Relaxed surfaces of SrAlGeN3 (Cc)

Miller indices refer to the conventional cell with roughly a = 10.1 Å, b = 5.9 Å, c = 5.3 Å, beta = 90.3°. A slab's termination, or an adsorbate's site, needn't be the most stable one. Unless it was free, the lattice is the bulk crystal's, which may come from another functional.

A (010) slab (8 Al, 8 Ge, 24 N and 8 Sr atoms), relaxed in r2SCAN:
48
Lattice="5.2772 0 0 -0.0034 10.1435 0 0 0 25.7404" pbc="T T F"
N 1.801 2.244 7.681
N 1.825 7.895 7.69
Sr 5.249 5.051 7.952
Ge 0.249 1.737 8.284
Al 0.237 8.402 8.273
N 5.168 0.002 8.534
Sr 2.679 10.136 8.562
N 2.428 5.071 8.744
Al 2.604 3.288 8.999
Ge 2.572 6.84 8.962
N 4.44 2.876 9.159
N 4.414 7.261 9.173
N 1.78 2.8 10.65
N 1.742 7.373 10.622
Al 5.266 3.316 10.842
Ge 5.238 6.828 10.862
Sr 5.174 10.139 11.192
N 5.113 5.08 11.323
N 2.501 0.01 11.571
Sr 2.501 5.079 11.704
Ge 2.594 1.796 11.942
Al 2.616 8.343 11.965
N 4.422 7.87 12.139
N 4.4 2.287 12.159
N 1.761 2.287 13.582
N 1.784 7.87 13.602
Ge 5.233 1.796 13.798
Al 5.255 8.343 13.775
Sr 5.14 5.079 14.036
N 5.14 0.01 14.17
N 2.474 5.08 14.418
Sr 2.536 10.139 14.548
Al 2.627 3.316 14.898
Ge 2.599 6.828 14.879
N 4.419 2.8 15.091
N 4.38 7.373 15.118
N 1.801 2.876 16.581
N 1.775 7.261 16.567
Al 5.243 3.288 16.742
Ge 5.21 6.84 16.778
N 5.066 5.071 16.996
N 2.53 0.002 17.206
Sr 0.04 10.136 17.178
Ge 2.887 1.737 17.456
Al 2.876 8.402 17.467
Sr 2.61 5.051 17.789
N 4.439 2.244 18.059
N 4.464 7.895 18.051

A (010) slab (12 Al, 12 Ge, 36 N and 12 Sr atoms), relaxed in r2SCAN with the first 24 atoms held:
72
Lattice="5.2772 0 0 -0.0034 10.1435 0 0 0 31.6197" pbc="T T F"
N 1.812 2.247 13.579
N 1.842 7.9 13.603
Ge 5.273 1.78 13.79
Al 0.024 8.356 13.765
Sr 5.165 5.067 13.974
N 5.138 0.009 14.232
N 2.497 5.08 14.448
Sr 2.524 10.139 14.706
Al 2.664 3.285 14.915
Ge 2.633 6.851 14.89
N 4.482 2.829 15.077
N 4.449 7.319 15.101
N 1.844 2.829 16.542
N 1.81 7.319 16.519
Al 0.025 3.285 16.704
Ge 5.272 6.851 16.73
Sr 5.163 10.139 16.913
N 5.136 5.08 17.172
N 2.499 0.009 17.387
Sr 2.526 5.067 17.646
Ge 2.635 1.78 17.829
Al 2.662 8.356 17.855
N 4.45 2.247 18.04
N 4.481 7.9 18.017
N 1.845 2.251 7.678
N 1.877 7.889 7.689
Sr 0.017 5.046 7.964
Ge 0.29 1.736 8.266
Al 0.284 8.398 8.253
N 5.212 -0.001 8.498
Sr 2.724 10.137 8.551
N 2.484 5.069 8.75
Al 2.648 3.285 9.004
Ge 2.621 6.839 8.968
N 4.483 2.861 9.16
N 4.463 7.269 9.172
N 1.796 7.362 10.63
N 1.829 2.805 10.657
Al 0.035 3.308 10.84
Ge 0.01 6.833 10.858
Sr 5.214 10.139 11.15
N 5.149 5.079 11.308
N 2.542 0.007 11.505
Sr 2.542 5.075 11.701
Ge 2.636 1.775 11.941
Al 2.665 8.359 11.968
N 4.475 7.879 12.135
N 4.448 2.272 12.157
N 1.809 2.272 19.463
N 1.837 7.879 19.485
Ge 5.275 1.775 19.678
Al 0.026 8.359 19.651
Sr 5.18 5.075 19.919
N 5.181 0.007 20.115
N 2.511 5.079 20.311
Sr 2.576 10.139 20.47
Al 2.673 3.308 20.78
Ge 2.649 6.833 20.762
N 4.467 2.805 20.963
N 4.435 7.362 20.989
N 1.824 7.269 22.447
N 1.844 2.861 22.459
Al 0.01 3.285 22.616
Ge 5.26 6.839 22.652
N 5.122 5.069 22.87
N 2.574 -0.001 23.122
Sr 0.085 10.137 23.068
Ge 2.929 1.736 23.354
Al 2.922 8.398 23.366
Sr 2.655 5.046 23.655
N 4.483 2.251 23.942
N 4.515 7.889 23.931
